Relaxed structures from a DFT study of the Σ83 (735)[11-2] symmetric tilt grain boundary in fcc Cu

They can include metastable forms and reference structures, such as a clean host or a free molecule. Learned potentials proposed many of the starting structures, and made any amorphous part.

One form of the boundary (Cu58), relaxed in r2SCAN:
{"group": "P2_1", "cell": {"a": 4.379, "b": 23.365, "c": 6.689, "beta": 96.26}, "sites": [["Cu", "2a", 0.0213, 0.7383, 0.2469], ["Cu", "2a", 0.0315, 0.0214, 0.3213], ["Cu", "2a", 0.0324, 0.4888, 0.0408], ["Cu", "2a", 0.0471, 0.1952, 0.1032], ["Cu", "2a", 0.0686, 0.7686, 0.6074], ["Cu", "2a", 0.0796, 0.0551, 0.6793], ["Cu", "2a", 0.0957, 0.4549, 0.4044], ["Cu", "2a", 0.1303, 0.8036, 0.9648], ["Cu", "2a", 0.1509, 0.4206, 0.7642], ["Cu", "2a", 0.1533, 0.0896, 0.0482], ["Cu", "2a", 0.1921, 0.1276, 0.4034], ["Cu", "2a", 0.2011, 0.8365, 0.3326], ["Cu", "2a", 0.2145, 0.3888, 0.1272], ["Cu", "2a", 0.2491, 0.15, 0.7666], ["Cu", "2a", 0.2542, 0.8712, 0.6913], ["Cu", "2a", 0.2728, 0.3529, 0.4895], ["Cu", "2a", 0.2766, 0.6451, 0.4009], ["Cu", "2a", 0.3144, 0.6013, 0.7787], ["Cu", "2a", 0.3157, 0.9039, 0.0538], ["Cu", "2a", 0.3333, 0.3209, 0.849], ["Cu", "2a", 0.3785, 0.5728, 0.1362], ["Cu", "2a", 0.379, 0.938, 0.4165], ["Cu", "2a", 0.391, 0.2894, 0.2124], ["Cu", "2a", 0.4281, 0.6948, 0.7153], ["Cu", "2a", 0.435, 0.9721, 0.7765], ["Cu", "2a", 0.447, 0.541, 0.4975], ["Cu", "2a", 0.4486, 0.2477, 0.5766], ["Cu", "2a", 0.472, 0.7232, 0.062], ["Cu", "2a", 0.4984, 0.0037, 0.1388]]}

One form of the boundary (Cu60), relaxed in r2SCAN:
60
Lattice="4.3793 0 0 -0.7299 6.6495 0 0 0 24.0411" pbc="T T T"
Cu 0.076 5.164 0.008
Cu 2.287 3.977 0.398
Cu 0.125 2.783 0.841
Cu 2.323 1.592 1.189
Cu 0.091 0.369 1.585
Cu 1.547 5.809 1.927
Cu 3.729 4.602 2.38
Cu 1.598 3.42 2.81
Cu 3.778 2.24 3.232
Cu 1.591 1.033 3.452
Cu 2.958 6.425 3.913
Cu 0.813 5.224 4.247
Cu 3.04 4.113 4.962
Cu 0.855 2.847 5.219
Cu 0.843 0.469 5.601
Cu 3.02 1.646 5.553
Cu 1.128 4.797 6.585
Cu 3.32 5.682 7.002
Cu 2.109 0.407 7.542
Cu -0.073 1.59 7.663
Cu 2.109 2.855 7.805
Cu -0.135 3.928 8.506
Cu 2.021 5.111 8.971
Cu -0.155 6.332 9.305
Cu 2.854 0.949 9.721
Cu 0.673 2.125 10.009
Cu 2.818 3.308 10.452
Cu 0.593 4.494 10.888
Cu 2.798 5.708 11.283
Cu 1.354 0.272 11.617
Cu 3.574 1.485 12.029
Cu 1.363 2.673 12.419
Cu 3.525 3.866 12.861
Cu 1.326 5.057 13.21
Cu 3.559 6.28 13.606
Cu 2.103 0.84 13.948
Cu -0.08 2.048 14.401
Cu 2.052 3.23 14.831
Cu -0.129 4.41 15.252
Cu 2.059 5.616 15.473
Cu 0.692 0.225 15.934
Cu 2.836 1.425 16.268
Cu 0.609 2.537 16.982
Cu 2.794 3.803 17.239
Cu 0.63 5.003 17.574
Cu 2.807 6.181 17.622
Cu 2.522 1.853 18.606
Cu 0.329 0.968 19.023
Cu 1.541 6.243 19.563
Cu 3.722 5.06 19.683
Cu 1.54 3.794 19.825
Cu 3.784 2.722 20.526
Cu 1.628 1.539 20.992
Cu 3.804 0.318 21.325
Cu 0.796 5.7 21.742
Cu 2.977 4.525 22.03
Cu 0.831 3.342 22.473
Cu 3.056 2.155 22.909
Cu 0.851 0.942 23.304
Cu 2.295 6.378 23.638

One form of the boundary (Cu60), relaxed in r2SCAN:
60
Lattice="4.3793 0 0 -0.7299 6.6495 0 0 0 24.1083" pbc="T T T"
Cu 1.699 4.002 0.392
Cu 3.904 2.802 0.805
Cu 1.724 1.615 1.189
Cu 3.897 0.411 1.558
Cu 0.959 5.827 1.957
Cu 3.185 4.649 2.292
Cu 0.944 3.447 2.779
Cu 3.194 2.227 3.255
Cu 1.004 1.054 3.482
Cu 2.38 6.476 3.842
Cu 2.439 4.169 4.494
Cu 0.228 5.377 4.482
Cu 4.216 0.966 5.543
Cu 2.018 2.078 5.654
Cu -0.177 3.381 6.049
Cu 1.905 4.592 6.678
Cu -0.267 5.74 6.953
Cu 2.653 0.315 7.336
Cu 0.514 1.542 7.757
Cu 2.694 2.717 8.08
Cu 0.466 3.919 8.536
Cu 2.667 5.132 8.952
Cu 0.48 6.328 9.31
Cu 3.404 0.886 9.687
Cu 1.226 2.089 10.09
Cu 3.399 3.284 10.479
Cu 1.202 4.484 10.891
Cu 3.398 5.686 11.281
Cu 1.946 0.24 11.663
Cu 4.135 1.441 12.027
Cu 1.95 2.648 12.446
Cu -0.255 3.847 12.859
Cu 1.925 5.034 13.243
Cu -0.248 6.238 13.613
Cu 2.69 0.823 14.011
Cu 0.465 2 14.346
Cu 2.705 3.202 14.833
Cu 0.455 4.422 15.309
Cu 2.646 5.595 15.536
Cu 1.27 0.173 15.897
Cu 3.422 1.273 16.536
Cu 1.211 2.48 16.548
Cu -0.567 5.683 17.597
Cu 1.631 4.572 17.708
Cu 3.826 3.269 18.103
Cu 1.744 2.058 18.732
Cu 3.916 0.909 19.007
Cu 0.996 6.335 19.39
Cu 3.135 5.108 19.811
Cu 0.956 3.932 20.135
Cu 3.184 2.731 20.59
Cu 0.983 1.517 21.006
Cu 3.169 0.321 21.364
Cu 0.246 5.763 21.741
Cu 2.424 4.56 22.145
Cu 0.251 3.366 22.533
Cu 2.447 2.165 22.945
Cu 0.251 0.963 23.335
Cu 1.704 6.409 23.717
Cu -0.485 5.208 24.081

One form of the boundary (Cu130), relaxed in r2SCAN:
130
Lattice="8.7585 0 0 -0.7299 6.6495 0 0 0 26.0364" pbc="T T T"
Cu 2.82 6.001 0.047
Cu 7.167 5.997 0.094
Cu 0.613 4.801 0.448
Cu 5.001 4.786 0.4
Cu 2.804 3.586 0.782
Cu 7.152 3.57 0.883
Cu 0.601 2.393 1.203
Cu 4.978 2.373 1.198
Cu 2.811 1.195 1.585
Cu 7.171 1.185 1.612
Cu -0.117 6.64 2.007
Cu 4.265 6.634 1.989
Cu 2.075 5.432 2.378
Cu 6.442 5.424 2.413
Cu -0.117 4.225 2.8
Cu 4.274 4.227 2.768
Cu 2.093 3.042 3.132
Cu 6.446 3.019 3.218
Cu -0.12 1.825 3.568
Cu 4.26 1.832 3.594
Cu 2.079 0.628 3.932
Cu 6.44 0.62 3.953
Cu 3.518 6.071 4.324
Cu 7.905 6.057 4.341
Cu 1.342 4.871 4.745
Cu 5.733 4.854 4.779
Cu 3.572 3.698 5.153
Cu 7.946 3.657 5.186
Cu 1.396 2.515 5.425
Cu 5.722 2.473 5.579
Cu 7.886 1.218 5.906
Cu 3.495 1.269 5.969
Cu 1.351 0.045 6.25
Cu 5.671 0.025 6.251
Cu 2.745 5.521 6.675
Cu 7.191 5.474 6.714
Cu 5.061 4.323 7.298
Cu 0.636 4.388 7.335
Cu 7.228 3.083 7.506
Cu 2.868 3.203 7.497
Cu 0.723 1.968 7.593
Cu 4.924 1.9 7.883
Cu 6.962 0.536 8.233
Cu 2.747 0.877 8.531
Cu 4.059 6.183 8.511
Cu -0.196 6.396 8.537
Cu 8.206 1.994 9.514
Cu 1.597 3.133 9.559
Cu 6.003 3.147 9.595
Cu 3.802 4.172 9.766
Cu 8.184 4.383 9.835
Cu 1.645 5.564 10.116
Cu 5.952 5.573 10.163
Cu 4.462 0.126 10.732
Cu 0.113 0.068 10.838
Cu 2.292 1.284 11.031
Cu 6.637 1.251 11.135
Cu 4.483 2.485 11.458
Cu 0.182 2.528 11.645
Cu 2.345 3.727 11.841
Cu 6.72 3.709 11.853
Cu 4.515 4.898 12.183
Cu 0.157 4.903 12.26
Cu 2.297 6.107 12.631
Cu 6.671 6.081 12.675
Cu 5.208 0.648 13.065
Cu 0.861 0.652 13.112
Cu 3.028 1.863 13.419
Cu 7.415 1.849 13.467
Cu 5.224 3.063 13.8
Cu 0.877 3.079 13.902
Cu 3.051 4.277 14.216
Cu 7.427 4.257 14.221
Cu 0.858 5.464 14.63
Cu 5.217 5.455 14.603
Cu 3.764 0.016 15.007
Cu 8.146 0.01 15.025
Cu 1.587 1.226 15.432
Cu 5.954 1.218 15.397
Cu 3.755 2.422 15.786
Cu 8.145 2.425 15.819
Cu 1.582 3.63 16.236
Cu 5.936 3.607 16.15
Cu 3.769 4.817 16.612
Cu 8.148 4.824 16.586
Cu 1.588 6.03 16.971
Cu 5.949 6.021 16.951
Cu 4.511 0.578 17.342
Cu 0.124 0.592 17.359
Cu 2.296 1.795 17.797
Cu 6.687 1.779 17.763
Cu 0.083 2.993 18.205
Cu 4.456 2.951 18.171
Cu 6.632 4.135 18.444
Cu 2.307 4.176 18.598
Cu 0.142 5.432 18.924
Cu 4.533 5.38 18.987
Cu 2.358 6.625 19.269
Cu 6.678 6.605 19.269
Cu 5.284 1.128 19.693
Cu 0.838 1.176 19.732
Cu 2.967 2.327 20.316
Cu 7.393 2.262 20.354
Cu 5.161 3.446 20.515
Cu 0.8 3.567 20.525
Cu 7.306 4.682 20.611
Cu 3.105 4.749 20.901
Cu 1.066 6.114 21.251
Cu 3.97 0.466 21.529
Cu 5.282 5.773 21.549
Cu 8.225 0.253 21.555
Cu -0.177 4.656 22.532
Cu 2.025 3.502 22.613
Cu 6.432 3.516 22.577
Cu 4.227 2.478 22.784
Cu -0.155 2.267 22.853
Cu 6.384 1.086 23.134
Cu 2.077 1.076 23.181
Cu 3.567 6.523 23.75
Cu 7.915 6.582 23.857
Cu 5.736 5.365 24.049
Cu 1.392 5.399 24.153
Cu 3.546 4.164 24.476
Cu 7.847 4.121 24.663
Cu 1.309 2.94 24.871
Cu 5.684 2.922 24.86
Cu 3.514 1.752 25.201
Cu 7.872 1.747 25.278
Cu 5.732 0.542 25.649
Cu 1.357 0.568 25.693

One form of the boundary (Cu64), relaxed in r2SCAN:
64
Lattice="4.3793 0 0 -0.7299 6.6495 0 0 0 25.7094" pbc="T T T"
Cu 3.386 4.506 0.382
Cu 1.195 3.298 0.774
Cu 3.38 2.091 1.184
Cu 1.202 0.898 1.562
Cu 2.655 6.347 1.962
Cu 0.467 5.136 2.352
Cu 2.656 3.942 2.715
Cu 0.455 2.729 3.123
Cu 2.675 1.524 3.577
Cu 0.498 0.342 3.901
Cu 1.914 5.771 4.32
Cu -0.277 4.548 4.715
Cu 1.896 3.398 4.996
Cu -0.188 2.18 5.584
Cu 2.004 0.88 6.003
Cu 3.474 6.422 6.128
Cu 2.469 2.952 7.173
Cu 0.257 4.158 7.176
Cu 2.412 5.252 7.838
Cu 0.298 6.48 8.18
Cu 3.217 1.005 8.407
Cu 0.97 2.226 8.89
Cu 3.208 3.424 9.38
Cu 0.982 4.603 9.708
Cu 3.194 5.842 10.116
Cu 1.747 0.396 10.48
Cu 3.923 1.579 10.864
Cu 1.722 2.781 11.283
Cu 3.919 3.991 11.695
Cu 1.726 5.194 12.055
Cu -0.458 6.397 12.456
Cu 2.46 0.945 12.847
Cu 0.264 2.143 13.237
Cu 2.454 3.351 13.628
Cu 0.27 4.559 14.039
Cu 2.447 5.751 14.417
Cu 0.994 0.302 14.816
Cu 3.183 1.513 15.207
Cu 0.994 2.708 15.57
Cu 3.194 3.921 15.978
Cu 0.975 5.125 16.432
Cu 3.152 6.307 16.756
Cu 1.735 0.878 17.174
Cu 3.926 2.101 17.57
Cu 1.754 3.251 17.85
Cu 3.837 4.47 18.438
Cu 1.645 5.769 18.858
Cu 0.176 0.228 18.982
Cu 3.393 2.491 20.03
Cu 1.18 3.698 20.028
Cu 1.237 1.398 20.692
Cu 3.351 0.169 21.035
Cu 0.433 5.644 21.262
Cu 2.68 4.424 21.745
Cu 0.442 3.225 22.235
Cu 2.668 2.046 22.563
Cu 0.455 0.807 22.971
Cu 1.903 6.254 23.335
Cu -0.274 5.071 23.719
Cu 1.928 3.868 24.138
Cu -0.27 2.658 24.55
Cu 1.923 1.456 24.91
Cu 4.107 0.252 25.311
Cu 1.189 5.704 25.702

The cleaved cell (Cu60), relaxed in r2SCAN:
60
Lattice="4.3793 0 0 -0.7299 6.6495 0 0 0 37.1083" pbc="T T F"
Cu 4.123 1.033 6.99
Cu 1.934 2.194 7.312
Cu -0.25 3.388 7.653
Cu 1.944 4.581 8.015
Cu -0.255 5.765 8.373
Cu 2.639 0.295 8.76
Cu 0.481 1.519 9.215
Cu 2.671 2.744 9.6
Cu 0.481 3.955 9.974
Cu 2.666 5.156 10.364
Cu 0.475 6.349 10.761
Cu 3.383 0.901 11.141
Cu 1.201 2.109 11.539
Cu 3.392 3.318 11.934
Cu 1.197 4.517 12.332
Cu 3.383 5.715 12.722
Cu 1.929 0.269 13.121
Cu 4.116 1.473 13.481
Cu 1.934 2.684 13.892
Cu -0.268 3.887 14.311
Cu 1.908 5.071 14.701
Cu -0.268 6.272 15.063
Cu 2.672 0.862 15.466
Cu 0.446 2.039 15.793
Cu 2.689 3.241 16.28
Cu 0.441 4.46 16.769
Cu 2.63 5.635 16.999
Cu 1.249 0.214 17.345
Cu 3.406 1.305 17.999
Cu 1.196 2.513 17.994
Cu -0.541 5.677 19.043
Cu 1.657 4.575 19.165
Cu 3.846 3.271 19.581
Cu 1.761 2.045 20.165
Cu 3.931 0.898 20.454
Cu 1.011 6.326 20.852
Cu 3.154 5.104 21.267
Cu 0.976 3.923 21.59
Cu 3.196 2.718 22.042
Cu 0.999 1.508 22.449
Cu 3.187 0.313 22.814
Cu 0.263 5.75 23.204
Cu 2.446 4.547 23.6
Cu 0.271 3.353 23.985
Cu 2.462 2.149 24.398
Cu 0.27 0.942 24.786
Cu 1.73 6.39 25.168
Cu -0.464 5.184 25.562
Cu 1.724 3.98 25.963
Cu 3.928 2.778 26.349
Cu 1.74 1.583 26.746
Cu 3.928 0.382 27.135
Cu 1.009 5.821 27.504
Cu 3.201 4.596 27.892
Cu 0.982 3.373 28.346
Cu 3.193 2.193 28.734
Cu 1.013 1.007 29.092
Cu 2.469 6.464 29.455
Cu 0.273 5.27 29.794
Cu 2.462 4.111 30.118
